Relaxed crystal structures

NaMoS2 (P-1), relaxed in r2SCAN:
{"group": "P-1", "cell": {"a": 6.754, "b": 6.916, "c": 7.875, "alpha": 115.74, "beta": 64.49, "gamma": 119.64}, "sites": [["Mo", "2i", 0.2995, 0.2911, 0.5012], ["Mo", "2i", 0.7466, 0.3121, 0.5066], ["S", "2i", 0.5016, 0.5202, 0.7493], ["S", "2i", 1.006, 0.4734, 0.7224], ["S", "2i", 0.5118, -0.0085, 0.6974], ["S", "2i", 0.0271, 0.9621, 0.6769], ["Na", "2i", 0.2321, 0.2361, -0.0082], ["Na", "2i", 0.756, 0.2122, -0.0197]]}

KMoS2 (P-1), relaxed in r2SCAN:
{"group": "P-1", "cell": {"a": 6.876, "b": 7.033, "c": 8.457, "alpha": 114.42, "beta": 65.89, "gamma": 119.7}, "sites": [["Mo", "2i", 0.2992, 0.2904, 0.5011], ["Mo", "2i", 0.7461, 0.3119, 0.5068], ["S", "2i", 0.5095, 0.5136, 0.7249], ["S", "2i", 0.0152, 0.4679, 0.7001], ["S", "2i", 0.5176, 0.9837, 0.6768], ["S", "2i", 0.0339, 0.9539, 0.6565], ["K", "2i", 0.234, 0.2401, 0.9914], ["K", "2i", 0.7569, 0.2109, 0.9778]]}

NaLiMo2S4 (P-1), relaxed in r2SCAN:
{"group": "P-1", "cell": {"a": 6.708, "b": 6.879, "c": 7.699, "alpha": 116.36, "beta": 63.43, "gamma": 119.61}, "sites": [["Mo", "2i", 0.2999, 0.2916, 0.5012], ["Mo", "2i", 0.747, 0.3131, 0.5073], ["S", "2i", 0.4923, 0.5255, 0.7595], ["S", "2i", 0.0015, 0.473, 0.7315], ["S", "2i", 0.5075, 0.9924, 0.7073], ["S", "2i", 0.0213, 0.9662, 0.6831], ["Na", "2i", 0.2243, 0.2308, 0.9947], ["Li", "2i", 0.7537, 0.205, 0.9575]]}

NaMoS2 (P-1), relaxed in r2SCAN:
{"group": "P-1", "cell": {"a": 6.754, "b": 6.907, "c": 7.147, "alpha": 89.62, "beta": 76.39, "gamma": 119.67}, "sites": [["Mo", "2i", 0.2998, 0.2894, 0.4983], ["Mo", "2i", 0.7466, 0.3071, 0.5035], ["S", "2i", 0.5007, 0.391, 0.7446], ["S", "2i", 0.0048, 0.3571, 0.717], ["S", "2i", 0.511, 0.8925, 0.7003], ["S", "2i", 0.0272, 0.875, 0.679], ["Na", "2i", 0.2437, 0.0107, 0.0066], ["Na", "2i", 0.2302, 0.5022, 0.0071]]}
